Relaxed structures from a DFT study of an O vacancy in amorphous In-Zn oxide (In:Zn = 1:5)

They can include metastable forms and reference structures, such as a clean host or a free molecule. Learned potentials proposed many of the starting structures, and made any amorphous part.

A periodic cell (In12O77Zn60, charge +2), relaxed in r2SCAN:
149
Lattice="12.2385 0 0 0 12.2385 0 0 0 12.2385" pbc="T T T"
Zn 8.734 8.29 0.009
O 2.132 1.687 0.129
O 9.222 10.228 0.054
O 11.712 8.742 0.156
Zn 10.394 4.962 0.319
Zn 1.198 0.034 0.538
Zn 0.918 6.418 0.469
Zn 6.209 0.154 0.7
Zn 4.127 2.067 0.699
Zn 0.935 3.102 0.672
O 1.992 4.79 0.716
In 10.136 1.645 0.921
O 6.379 2.066 0.89
O 11.41 12.171 1.027
O 9.057 3.759 1.151
O 4.409 0.177 1.51
Zn 0.978 9.219 1.473
Zn 3.629 10.594 1.51
O 11.53 5.97 1.601
O 6.822 10.717 1.694
In 4.064 7.161 1.832
O 1.937 7.506 1.803
Zn 10.85 7.85 1.837
O 1.775 10.903 1.779
O 6.069 6.183 1.941
Zn 8.753 10.214 1.929
O 8.943 8.187 1.975
O 4.245 3.043 2.46
Zn 2.671 4.165 2.513
Zn 7.271 2.002 2.585
O 9.049 1.253 2.712
O 0.977 3.18 2.689
Zn 5.561 4.425 2.651
O 4.388 9.039 2.726
Zn 11.368 11.259 2.816
Zn 8.87 4.42 2.913
Zn 7.574 7.149 2.872
O 11.779 9.297 2.88
Zn 11.887 4.573 2.991
Zn 4.348 1.067 3.246
O 3.536 5.74 3.467
Zn 1.651 6.701 3.6
In 6.054 10.294 3.579
O 7.074 3.739 3.706
O 9.451 10.72 3.672
O 6.287 0.848 3.893
O 11.708 0.566 4.022
Zn 1.033 1.724 3.986
O 10.386 3.855 4.006
Zn 10.323 1.988 4.123
O 8.718 6.033 4.051
O 7.083 8.546 4.166
Zn 8.317 0.011 4.339
O 2.842 0.978 4.442
O 0.228 5.735 4.511
Zn 3.603 8.997 4.562
Zn 0.183 9.012 4.669
O 4.39 10.833 4.762
O 1.923 8.123 4.91
Zn 10.54 6.08 5.004
Zn 6.225 2.342 5.083
In 9.084 9.19 5.107
Zn 2.488 11.464 5.138
Zn 4.352 5.196 5.297
O 10.872 8.017 5.536
O 0.7 10.714 5.484
O 7.205 11.028 5.464
O 9.507 0.97 5.631
In 7.792 4.846 5.593
O 1.116 2.666 5.718
O 4.688 3.313 5.683
Zn 6.268 7.856 5.83
Zn 3.033 2.42 5.857
Zn 0.888 4.581 5.921
In 11.197 11.942 5.967
O 6.061 5.928 6.112
Zn 5.47 11.735 6.162
O 4.309 8.17 6.26
O 2.751 5.24 6.448
O 7.439 2.981 6.539
Zn 2.457 7.151 6.542
O 9.505 5.515 6.678
O 7.922 8.443 6.761
O 9.909 10.452 6.804
Zn 8.701 1.591 7.233
O 2.996 11.047 7.159
O 5.183 1.023 7.287
Zn 11.731 8.001 7.31
In 7.862 10.549 7.529
Zn 1.13 10.793 7.476
O 0.117 0.297 7.623
Zn 5.74 2.914 7.628
O 12.202 4.196 7.627
Zn 0.631 2.241 7.672
Zn 9.014 7.144 7.765
Zn 3.349 0.528 7.931
Zn 10.251 4.26 7.911
O 1.107 7.049 7.935
O 2.691 2.344 8.032
In 4.227 9.378 7.976
O 5.789 10.721 8.021
Zn 3.165 4.344 8.129
Zn 5.891 6.178 8.188
O 0.128 9.56 8.437
O 8.001 0.209 8.618
O 9.792 2.526 8.628
O 5.048 4.504 8.581
Zn 10.416 9.814 8.818
O 10.508 7.731 8.889
O 7.681 6.449 8.993
O 5.291 7.858 9.108
In 0.442 5.442 9.248
In 5.825 0.237 9.332
O 8.383 9.71 9.417
O 6.449 2.266 9.54
Zn 1.239 8.37 9.52
O 2.951 9.203 9.633
Zn 12.236 0.041 9.655
Zn 8.319 2.035 9.723
Zn 7.145 8.258 9.704
O 0.458 1.953 9.751
O 2.205 4.465 9.843
O 3.706 0.303 9.898
O 10.633 4.803 9.9
O 10.635 11.298 10.124
In 2.512 2.195 10.297
Zn 11.106 2.898 10.255
Zn 5.638 3.832 10.339
Zn 8.763 5.556 10.299
In 8.625 11.487 10.69
O 0.692 6.89 10.773
Zn 11.07 7.601 10.827
Zn 4.187 8.14 10.794
Zn 2.925 10.891 10.759
O 1.054 11.319 11.036
O 6.544 11.567 11.167
O 4.128 3.224 11.346
O 7.124 4.747 11.261
O 8.852 1.407 11.491
Zn 3.207 4.996 11.458
O 9.607 6.627 11.702
O 6.853 8.126 11.697
Zn 11.289 10.601 11.894
O 4.283 6.583 11.982
O 4.157 9.792 11.994
Zn 7.648 3.122 12.202
O 11.367 3.131 12.233
Zn 6.315 6.275 12.169
Zn 6.098 9.863 12.194

A periodic cell (In12O77Zn60, charge +2), relaxed in HSE06:
149
Lattice="12.2385 0 0 0 12.2385 0 0 0 12.2385" pbc="T T T"
Zn 8.721 8.281 0.013
O 2.121 1.689 0.112
O 11.702 8.743 0.149
O 9.2 10.224 0.056
Zn 10.391 4.961 0.335
Zn 1.192 0.024 0.516
Zn 0.917 6.416 0.474
Zn 6.202 0.156 0.695
Zn 4.112 2.063 0.693
Zn 0.927 3.098 0.678
O 1.985 4.785 0.712
In 10.13 1.636 0.907
O 6.389 2.062 0.901
O 11.401 12.173 1.024
O 9.058 3.759 1.155
O 4.408 0.179 1.506
Zn 0.973 9.215 1.472
Zn 3.633 10.591 1.501
O 11.53 5.968 1.604
O 6.804 10.713 1.71
In 4.058 7.15 1.834
O 1.941 7.503 1.802
Zn 10.848 7.857 1.826
O 1.781 10.895 1.752
O 6.06 6.183 1.94
Zn 8.732 10.195 1.934
O 8.937 8.176 1.969
O 4.247 3.044 2.446
Zn 2.676 4.162 2.503
Zn 7.278 1.99 2.594
Zn 5.57 4.417 2.639
O 9.063 1.256 2.696
O 0.981 3.181 2.691
O 4.39 9.016 2.725
Zn 11.368 11.269 2.818
Zn 8.878 4.394 2.93
Zn 7.576 7.144 2.885
O 11.777 9.304 2.876
Zn 11.891 4.571 3.006
Zn 4.357 1.069 3.241
O 3.534 5.739 3.463
Zn 1.656 6.706 3.606
In 6.047 10.265 3.58
O 7.076 3.74 3.704
O 9.44 10.711 3.674
O 6.295 0.858 3.911
O 11.715 0.565 4.036
Zn 1.04 1.73 3.995
O 10.394 3.841 4.009
Zn 10.318 1.973 4.122
O 8.715 6.019 4.055
O 7.089 8.546 4.173
Zn 8.314 0.002 4.349
O 2.852 0.978 4.446
O 0.224 5.74 4.517
Zn 3.608 8.98 4.564
Zn 0.177 9.023 4.665
O 4.392 10.819 4.75
O 1.917 8.128 4.912
Zn 10.534 6.097 5.011
Zn 6.23 2.368 5.08
In 9.08 9.211 5.124
Zn 2.495 11.471 5.149
Zn 4.352 5.201 5.314
O 10.859 8.036 5.54
O 0.695 10.723 5.481
O 7.201 11.013 5.464
O 9.507 0.961 5.633
In 7.794 4.859 5.597
O 1.129 2.673 5.721
O 4.688 3.321 5.683
Zn 6.275 7.862 5.838
Zn 3.042 2.414 5.859
Zn 0.895 4.584 5.928
In 11.199 11.948 5.971
O 6.073 5.936 6.113
Zn 5.471 11.728 6.152
O 4.31 8.178 6.273
O 7.447 3.001 6.532
O 2.754 5.251 6.46
Zn 2.448 7.157 6.544
O 9.498 5.521 6.68
O 7.924 8.461 6.762
O 9.901 10.472 6.799
Zn 8.709 1.61 7.228
O 2.999 11.046 7.159
O 5.191 1.017 7.279
Zn 11.724 8.011 7.321
In 7.859 10.559 7.53
Zn 1.127 10.798 7.463
O 0.109 0.298 7.618
Zn 5.753 2.908 7.628
O 12.211 4.204 7.635
Zn 0.643 2.242 7.673
Zn 9.011 7.152 7.764
Zn 3.373 0.52 7.944
Zn 10.266 4.274 7.915
O 1.097 7.051 7.936
O 2.698 2.335 8.037
In 4.235 9.383 7.979
O 5.788 10.726 8.023
Zn 3.174 4.335 8.133
Zn 5.895 6.173 8.198
O 0.13 9.569 8.433
O 8.001 0.208 8.612
O 9.779 2.544 8.629
O 5.056 4.499 8.581
Zn 10.414 9.832 8.812
O 10.496 7.757 8.889
O 7.684 6.455 8.993
O 5.289 7.862 9.102
In 0.456 5.447 9.244
In 5.836 0.237 9.328
O 8.369 9.724 9.409
O 6.458 2.251 9.531
Zn 1.241 8.376 9.511
O 2.958 9.198 9.619
Zn 12.226 0.043 9.655
O 0.464 1.954 9.749
Zn 8.329 2.003 9.729
Zn 7.14 8.262 9.698
O 2.201 4.465 9.838
O 3.725 0.307 9.9
O 10.649 4.82 9.896
O 10.622 11.302 10.133
Zn 11.121 2.917 10.249
In 2.51 2.191 10.293
Zn 5.642 3.808 10.331
Zn 8.754 5.561 10.305
Zn 2.931 10.889 10.743
In 8.619 11.472 10.692
O 0.692 6.889 10.766
Zn 11.069 7.576 10.824
Zn 4.192 8.142 10.794
O 1.063 11.322 11.016
O 6.549 11.571 11.163
O 4.122 3.215 11.332
O 7.114 4.74 11.263
O 8.845 1.391 11.498
Zn 3.2 4.983 11.461
O 9.603 6.622 11.703
O 6.846 8.125 11.689
Zn 11.266 10.599 11.9
O 4.271 6.582 11.989
O 4.165 9.795 11.985
Zn 7.648 3.127 12.22
O 11.357 3.116 12.235
Zn 6.301 6.274 12.17
Zn 6.102 9.865 12.194

A periodic cell (In12O77Zn60), relaxed in r2SCAN:
149
Lattice="12.2385 0 0 0 12.2385 0 0 0 12.2385" pbc="T T T"
Zn 6.119 6.524 0.05
O 9.331 10.133 0.051
O 2.033 1.692 0.245
O 11.24 3.095 0.314
Zn 0.808 6.654 0.425
O 12.018 8.695 0.404
Zn 7.779 3.779 0.504
Zn 10.112 4.937 0.477
Zn 6.38 0.31 0.636
Zn 4.022 2.022 0.714
Zn 0.869 3.178 0.73
O 1.879 4.89 0.71
Zn 1.202 12.236 0.696
O 6.68 2.194 0.843
In 10.2 1.34 0.858
O 11.502 11.956 1.117
O 4.534 0.255 1.453
Zn 3.758 10.659 1.545
O 11.439 5.992 1.555
O 6.815 10.781 1.714
Zn 1.04 9.323 1.77
O 1.892 7.534 1.946
Zn 10.869 7.906 1.855
Zn 8.701 10.19 1.889
In 3.984 7.198 1.984
O 8.948 8.184 1.978
O 5.977 6.284 2.061
O 1.942 11.001 2.185
O 4.286 3.11 2.387
Zn 2.684 4.219 2.47
Zn 7.394 2.057 2.609
Zn 5.654 4.43 2.595
O 9.147 1.262 2.662
O 0.984 3.287 2.74
Zn 8.797 4.528 2.731
O 4.384 9.089 2.784
Zn 11.814 4.618 2.918
Zn 7.573 7.16 2.883
Zn 11.198 11.25 2.94
O 11.718 9.344 3.033
Zn 4.464 1.17 3.212
O 3.477 5.724 3.55
In 6.052 10.352 3.623
Zn 1.606 6.671 3.687
O 9.319 10.735 3.684
O 7.064 3.734 3.781
O 6.377 0.872 3.85
Zn 0.969 1.8 3.948
O 10.27 3.9 3.899
O 11.663 0.614 4.043
Zn 10.257 2.033 4.143
O 8.675 6.054 4.091
O 2.822 1.048 4.203
O 7.075 8.575 4.162
Zn 2.217 11.46 4.18
Zn 8.246 0.001 4.489
O 0.206 5.662 4.532
Zn 3.569 9.106 4.662
O 4.276 10.938 4.667
Zn 0.188 9.009 4.777
Zn 10.508 5.983 4.995
O 1.933 8.124 4.969
In 9.11 9.107 5.062
Zn 6.249 2.277 5.152
Zn 4.373 5.078 5.279
O 0.75 10.805 5.342
O 10.873 7.937 5.487
O 7.037 11.043 5.529
In 7.801 4.788 5.598
O 9.481 0.997 5.684
O 1.137 2.552 5.737
O 4.653 3.194 5.663
Zn 3.028 2.264 5.805
Zn 6.271 7.801 5.8
Zn 0.96 4.486 5.869
In 11.205 11.986 6
O 6.043 5.876 6.137
O 4.348 8.197 6.286
Zn 5.213 11.607 6.279
O 2.801 5.164 6.472
Zn 2.605 7.093 6.531
O 7.462 2.924 6.569
O 9.512 5.426 6.687
O 7.923 8.392 6.718
O 9.908 10.431 6.707
Zn 11.847 7.882 7.197
Zn 1.278 10.841 7.277
O 3.16 11.002 7.295
O 5.208 0.983 7.374
Zn 8.738 1.569 7.414
In 7.842 10.488 7.495
O 0.052 4.144 7.553
O 0.138 0.267 7.672
Zn 0.585 2.217 7.738
Zn 8.966 7.057 7.724
Zn 5.893 2.819 7.757
O 1.242 7.051 7.891
Zn 3.369 0.502 8.043
Zn 10.357 4.266 7.989
O 2.624 2.265 8.107
Zn 3.294 4.168 8.088
In 4.219 9.31 8.09
O 5.801 10.634 8.116
Zn 5.846 6.104 8.222
O 0.226 9.543 8.168
O 8.047 0.084 8.588
O 5.129 4.383 8.642
Zn 10.508 9.726 8.647
O 9.785 2.571 8.702
O 10.527 7.703 8.653
O 7.642 6.409 8.998
In 0.73 5.405 9.127
O 5.22 7.762 9.201
In 5.925 0.198 9.365
O 8.405 9.582 9.358
Zn 1.148 8.441 9.489
O 6.561 2.207 9.633
Zn 12.192 0.057 9.739
Zn 7.095 8.22 9.728
O 2.896 9.21 9.72
O 2.377 4.432 9.843
O 11.038 4.96 9.794
O 0.344 1.984 9.895
O 3.752 0.335 10.004
Zn 8.424 2.22 10.131
O 10.791 11.023 10.077
In 2.433 2.166 10.368
Zn 8.326 5.384 10.436
Zn 10.897 6.896 10.398
Zn 10.994 3.083 10.473
Zn 5.63 3.672 10.483
In 8.737 11.318 10.591
O 0.644 6.959 10.674
Zn 2.945 10.933 10.785
Zn 4.054 8.155 10.886
O 9.055 3.771 11.206
O 1.095 11.343 11.173
O 6.63 11.554 11.185
O 9.148 0.946 11.41
O 4.044 3.166 11.418
O 6.663 4.905 11.533
Zn 3.205 4.991 11.544
O 9.465 6.574 11.612
O 6.848 8.228 11.727
Zn 11.414 10.37 11.873
O 4.143 9.848 12.047
O 4.108 6.675 12.113
Zn 8.791 8.251 12.211
Zn 6.094 9.947 12.218

A periodic cell (In12O77Zn60), relaxed in HSE06:
149
Lattice="12.2385 0 0 0 12.2385 0 0 0 12.2385" pbc="T T T"
Zn 6.106 6.513 0.057
O 9.307 10.137 0.054
O 2.023 1.694 0.229
O 11.243 3.084 0.294
Zn 0.806 6.648 0.431
O 12.006 8.701 0.398
Zn 7.778 3.768 0.482
Zn 10.125 4.936 0.453
Zn 6.361 0.31 0.633
Zn 3.995 2.023 0.712
Zn 0.866 3.178 0.734
O 1.882 4.885 0.712
Zn 1.197 12.23 0.679
In 10.201 1.347 0.837
O 6.697 2.184 0.859
O 11.496 11.969 1.113
O 4.526 0.256 1.452
Zn 3.764 10.65 1.55
O 11.438 5.987 1.556
O 6.793 10.769 1.734
Zn 10.864 7.906 1.846
Zn 1.031 9.314 1.764
O 1.896 7.532 1.947
Zn 8.679 10.174 1.897
In 3.978 7.185 1.986
O 8.94 8.175 1.968
O 5.968 6.279 2.062
O 1.944 10.992 2.171
O 4.288 3.109 2.376
Zn 2.688 4.217 2.47
O 9.172 1.274 2.633
Zn 7.408 2.038 2.619
Zn 5.673 4.413 2.58
O 0.985 3.289 2.739
Zn 8.813 4.523 2.746
O 4.384 9.063 2.79
Zn 11.815 4.619 2.933
Zn 7.574 7.156 2.893
Zn 11.192 11.265 2.938
O 11.712 9.353 3.023
Zn 4.471 1.169 3.206
O 3.473 5.726 3.549
In 6.044 10.322 3.631
Zn 1.612 6.678 3.696
O 9.31 10.729 3.69
O 7.072 3.734 3.783
O 6.385 0.878 3.87
O 10.28 3.896 3.915
Zn 0.974 1.813 3.96
O 11.669 0.616 4.058
Zn 10.249 2.024 4.136
O 8.671 6.049 4.102
O 2.826 1.043 4.203
O 7.083 8.573 4.172
Zn 2.209 11.463 4.16
O 0.204 5.671 4.539
Zn 8.236 12.222 4.514
Zn 3.575 9.089 4.671
O 4.279 10.922 4.657
Zn 0.178 9.019 4.764
Zn 10.503 5.994 5.006
O 1.924 8.132 4.976
Zn 6.255 2.307 5.145
In 9.106 9.127 5.082
Zn 4.375 5.084 5.295
O 0.742 10.812 5.333
O 10.862 7.958 5.491
O 7.028 11.021 5.534
In 7.803 4.794 5.599
O 9.479 0.989 5.682
O 1.152 2.568 5.739
O 4.651 3.199 5.657
Zn 3.035 2.257 5.799
Zn 6.278 7.804 5.812
Zn 0.965 4.497 5.88
In 11.204 11.991 5.998
O 6.057 5.88 6.137
O 4.347 8.2 6.305
Zn 5.21 11.599 6.277
O 2.807 5.178 6.483
Zn 2.591 7.102 6.539
O 7.465 2.942 6.567
O 9.505 5.43 6.691
O 7.927 8.41 6.724
O 9.899 10.452 6.706
Zn 11.835 7.889 7.209
Zn 1.276 10.84 7.259
O 3.16 10.995 7.305
O 5.214 0.975 7.373
Zn 8.738 1.574 7.408
In 7.835 10.495 7.503
O 0.063 4.147 7.562
O 0.133 0.265 7.657
Zn 0.604 2.216 7.737
Zn 8.963 7.063 7.727
Zn 5.901 2.811 7.757
O 1.226 7.044 7.894
Zn 10.371 4.269 7.984
Zn 3.393 0.491 8.064
O 2.636 2.255 8.111
Zn 3.295 4.161 8.092
In 4.226 9.318 8.096
O 5.8 10.638 8.126
Zn 5.852 6.098 8.234
O 0.228 9.544 8.166
O 8.042 0.084 8.583
O 5.13 4.376 8.637
Zn 10.508 9.742 8.645
O 9.789 2.575 8.691
O 10.516 7.721 8.658
O 7.643 6.417 9
In 0.733 5.408 9.13
O 5.217 7.767 9.195
In 5.937 0.198 9.364
O 8.392 9.601 9.358
Zn 1.158 8.439 9.481
O 6.564 2.198 9.63
Zn 12.195 0.048 9.733
Zn 7.092 8.224 9.724
O 2.906 9.205 9.715
O 2.369 4.433 9.837
O 11.052 4.964 9.789
O 0.36 1.977 9.887
O 3.768 0.337 10.013
Zn 8.433 2.217 10.123
O 10.783 11.024 10.084
In 2.434 2.163 10.362
Zn 10.905 6.898 10.389
Zn 11.003 3.083 10.454
Zn 5.626 3.658 10.477
Zn 8.319 5.401 10.453
In 8.736 11.318 10.595
O 0.649 6.956 10.673
Zn 2.951 10.928 10.779
Zn 4.068 8.16 10.89
O 9.055 3.773 11.19
O 1.104 11.344 11.16
O 6.635 11.56 11.184
O 9.161 0.941 11.396
O 4.034 3.16 11.405
O 6.654 4.902 11.523
Zn 3.194 4.986 11.543
O 9.473 6.584 11.604
O 6.834 8.222 11.721
Zn 11.39 10.378 11.884
O 4.149 9.852 12.047
O 4.1 6.676 12.121
Zn 8.772 8.249 12.211
Zn 6.1 9.949 12.216

A periodic cell (In12O77Zn60), relaxed in r2SCAN:
149
Lattice="12.2385 0 0 0 12.2385 0 0 0 12.2385" pbc="T T T"
Zn 6.095 6.421 -0.001
O 9.214 10.066 0.048
O 11.265 3.079 0.263
Zn 10.146 4.861 0.367
O 2.075 1.703 0.461
Zn 0.781 6.64 0.467
O 11.977 8.749 0.46
Zn 6.311 0.19 0.622
Zn 4.159 2.126 0.663
O 1.854 4.888 0.685
O 6.43 2.101 0.779
Zn 0.86 3.174 0.761
Zn 1.181 12.235 0.755
In 10.132 1.427 0.871
O 11.448 11.97 1.086
O 4.472 0.209 1.393
O 8.772 3.862 1.405
O 11.386 5.972 1.579
Zn 3.732 10.628 1.554
O 6.779 10.719 1.704
Zn 1.02 9.295 1.83
In 3.983 7.203 1.925
Zn 10.863 7.879 1.908
Zn 8.652 10.114 1.904
O 6.009 6.292 2.017
O 1.877 7.514 1.968
O 8.932 8.114 1.972
O 1.908 10.976 2.193
O 4.291 3.149 2.37
Zn 2.679 4.228 2.437
Zn 7.411 2.213 2.466
O 9.093 1.243 2.69
Zn 5.586 4.514 2.699
O 0.973 3.336 2.778
O 4.36 9.066 2.798
Zn 7.537 7.169 2.924
Zn 11.185 11.247 2.931
Zn 11.823 4.669 2.974
Zn 4.474 1.159 3.116
Zn 8.86 4.621 3.073
O 11.693 9.327 3.091
O 3.542 5.725 3.522
In 6.028 10.35 3.625
O 6.381 0.952 3.729
Zn 1.672 6.666 3.732
O 9.317 10.702 3.652
O 7.053 3.828 3.802
O 11.674 0.627 4.013
Zn 0.973 1.825 3.959
O 2.83 1.049 4.11
Zn 10.256 2.047 4.128
O 10.377 3.929 4.111
O 8.691 6.167 4.239
O 7.066 8.596 4.174
Zn 2.218 11.466 4.19
Zn 8.233 0.038 4.338
O 0.265 5.679 4.583
Zn 3.57 9.093 4.678
O 4.257 10.938 4.666
Zn 0.198 9.008 4.832
O 1.941 8.123 5.012
Zn 6.312 2.322 5.053
Zn 10.59 5.975 5.135
In 9.15 9.097 5.061
Zn 4.397 5.113 5.316
O 0.758 10.819 5.359
O 7.039 11.119 5.471
O 9.472 0.966 5.616
Zn 3.117 2.274 5.649
O 4.713 3.216 5.645
O 10.903 7.938 5.56
In 7.805 4.852 5.725
O 1.25 2.516 5.78
Zn 6.272 7.855 5.832
Zn 1.016 4.47 5.898
In 11.214 12.005 5.986
O 6.042 5.926 6.162
Zn 5.218 11.641 6.246
O 4.35 8.221 6.314
O 7.456 2.944 6.545
O 2.837 5.178 6.478
Zn 2.594 7.103 6.6
O 7.942 8.437 6.709
O 9.929 10.449 6.706
O 9.552 5.442 6.781
O 5.176 1.01 7.327
Zn 8.777 1.617 7.298
Zn 11.868 7.837 7.282
Zn 1.267 10.853 7.309
O 3.145 11.056 7.318
In 7.873 10.553 7.441
O 0.197 4.162 7.607
O 0.124 0.282 7.674
Zn 5.831 2.84 7.67
Zn 8.974 7.112 7.736
Zn 0.624 2.228 7.806
Zn 3.377 0.572 8.043
Zn 10.535 4.314 8.034
O 1.256 7.036 7.973
O 5.834 10.666 8.048
In 4.219 9.373 8.091
Zn 3.172 4.159 8.165
Zn 5.782 6.142 8.238
O 0.216 9.559 8.214
O 2.601 2.286 8.402
O 8.088 0.147 8.582
O 9.904 2.546 8.551
O 5.037 4.405 8.55
O 10.514 7.72 8.705
Zn 10.504 9.731 8.692
O 7.601 6.458 8.944
O 5.216 7.812 9.194
In 5.968 0.213 9.327
In 1.088 5.306 9.321
O 8.412 9.636 9.32
Zn 1.144 8.431 9.515
O 6.552 2.24 9.576
Zn 12.119 0.063 9.71
Zn 7.102 8.265 9.702
O 2.898 9.203 9.726
O 11.291 4.952 9.823
O 0.296 1.973 9.931
Zn 8.493 2.139 9.891
O 3.911 0.233 9.984
O 10.805 11.008 10.186
Zn 5.446 3.642 10.346
Zn 8.286 5.4 10.349
Zn 11.015 3.099 10.447
Zn 10.963 6.822 10.382
In 2.329 1.671 10.559
In 8.707 11.326 10.611
O 0.671 7.009 10.759
Zn 3.073 10.87 10.799
O 9.062 3.749 10.92
Zn 4.037 8.078 10.856
O 1.397 11.807 11.039
O 3.822 3.162 11.25
O 6.609 11.475 11.153
O 6.577 4.859 11.336
O 9.024 0.983 11.442
Zn 3.017 4.979 11.386
O 9.472 6.494 11.566
O 6.845 8.144 11.697
Zn 11.201 10.349 12.013
O 4.078 6.598 12.083
O 4.14 9.743 12.087
Zn 7.576 3.385 12.184
Zn 8.772 8.14 12.212
Zn 6.096 9.857 12.198

A periodic cell (In12O77Zn60), relaxed in HSE06:
149
Lattice="12.2385 0 0 0 12.2385 0 0 0 12.2385" pbc="T T T"
Zn 6.081 6.413 0.005
O 9.197 10.07 0.05
O 11.25 3.071 0.276
O 2.062 1.705 0.441
Zn 10.137 4.878 0.382
Zn 0.786 6.629 0.468
O 11.968 8.751 0.455
Zn 6.302 0.189 0.621
Zn 4.136 2.12 0.659
O 1.859 4.878 0.677
Zn 1.191 12.226 0.735
In 10.153 1.396 0.834
O 6.456 2.093 0.782
Zn 0.852 3.175 0.764
O 11.458 11.964 1.082
O 4.471 0.212 1.396
O 8.723 3.968 1.398
O 11.396 5.97 1.586
Zn 3.744 10.62 1.558
O 6.761 10.709 1.725
Zn 1.016 9.283 1.822
In 3.977 7.189 1.932
Zn 10.864 7.879 1.901
Zn 8.633 10.098 1.911
O 6 6.294 2.021
O 1.882 7.508 1.969
O 8.93 8.107 1.967
O 1.915 10.966 2.175
O 4.303 3.149 2.354
Zn 2.69 4.224 2.428
Zn 7.426 2.205 2.464
O 9.124 1.267 2.642
Zn 5.611 4.503 2.678
O 0.984 3.337 2.776
O 4.363 9.041 2.802
Zn 7.543 7.162 2.935
Zn 11.19 11.253 2.933
Zn 11.832 4.667 2.989
Zn 4.492 1.163 3.114
Zn 8.873 4.593 3.108
O 11.695 9.333 3.082
O 3.535 5.723 3.521
In 6.022 10.316 3.634
O 6.406 0.961 3.742
Zn 1.675 6.67 3.741
O 9.312 10.702 3.654
O 7.058 3.827 3.805
O 11.686 0.625 4.024
Zn 0.984 1.836 3.969
O 2.843 1.046 4.112
Zn 10.257 2.03 4.112
O 10.392 3.913 4.112
O 7.075 8.591 4.183
Zn 2.216 11.469 4.169
O 8.683 6.157 4.254
Zn 8.222 0.025 4.353
O 0.257 5.688 4.592
Zn 3.577 9.074 4.686
O 4.259 10.921 4.654
Zn 0.194 9.018 4.822
Zn 6.317 2.347 5.05
O 1.934 8.127 5.017
Zn 10.58 5.996 5.139
In 9.143 9.125 5.081
Zn 4.394 5.114 5.338
O 0.752 10.828 5.349
O 7.03 11.093 5.472
O 9.471 0.959 5.604
Zn 3.123 2.27 5.646
O 4.712 3.219 5.633
O 10.889 7.965 5.56
In 7.803 4.863 5.737
O 1.262 2.531 5.78
Zn 6.28 7.855 5.844
Zn 1.02 4.479 5.911
In 11.213 12.011 5.985
O 6.052 5.93 6.168
Zn 5.212 11.626 6.246
O 4.351 8.223 6.329
O 7.458 2.963 6.544
O 2.839 5.185 6.496
Zn 2.58 7.104 6.605
O 7.946 8.453 6.714
O 9.917 10.473 6.703
O 9.545 5.448 6.782
O 5.176 1.003 7.316
Zn 8.773 1.619 7.284
Zn 11.854 7.853 7.29
Zn 1.266 10.857 7.293
O 3.147 11.046 7.327
In 7.865 10.556 7.45
O 0.193 4.161 7.611
O 0.117 0.284 7.662
Zn 5.835 2.83 7.67
Zn 8.971 7.116 7.742
Zn 0.634 2.232 7.809
Zn 10.532 4.304 8.027
O 1.236 7.034 7.97
Zn 3.399 0.558 8.064
In 4.225 9.373 8.096
O 5.831 10.665 8.056
Zn 3.166 4.162 8.2
O 0.219 9.565 8.211
Zn 5.788 6.131 8.256
O 2.601 2.272 8.405
O 9.894 2.542 8.537
O 8.078 0.143 8.571
O 5.038 4.394 8.55
O 10.504 7.741 8.708
Zn 10.506 9.748 8.688
O 7.604 6.458 8.95
O 5.212 7.814 9.191
In 5.976 0.209 9.326
In 1.064 5.316 9.315
O 8.398 9.647 9.319
Zn 1.155 8.428 9.505
O 6.553 2.224 9.571
Zn 12.115 0.065 9.704
Zn 7.098 8.26 9.701
O 2.907 9.202 9.72
O 11.281 4.958 9.815
O 0.294 1.974 9.938
Zn 8.498 2.132 9.886
O 3.928 0.24 9.993
O 10.797 11.011 10.188
Zn 5.45 3.624 10.342
Zn 8.283 5.403 10.37
Zn 10.965 6.83 10.375
In 2.324 1.671 10.55
Zn 11.015 3.113 10.453
In 8.703 11.317 10.61
O 0.669 7.011 10.757
Zn 3.082 10.873 10.784
O 9.056 3.737 10.913
Zn 4.046 8.086 10.862
O 1.411 11.815 11.018
O 3.82 3.151 11.241
O 6.616 11.479 11.153
O 6.566 4.857 11.33
O 9.047 0.964 11.421
Zn 3.013 4.97 11.374
O 9.477 6.506 11.56
O 6.834 8.14 11.694
Zn 11.18 10.345 12.016
O 4.071 6.606 12.094
O 4.147 9.755 12.083
Zn 7.58 3.398 12.189
Zn 8.754 8.138 12.217
Zn 6.102 9.86 12.198
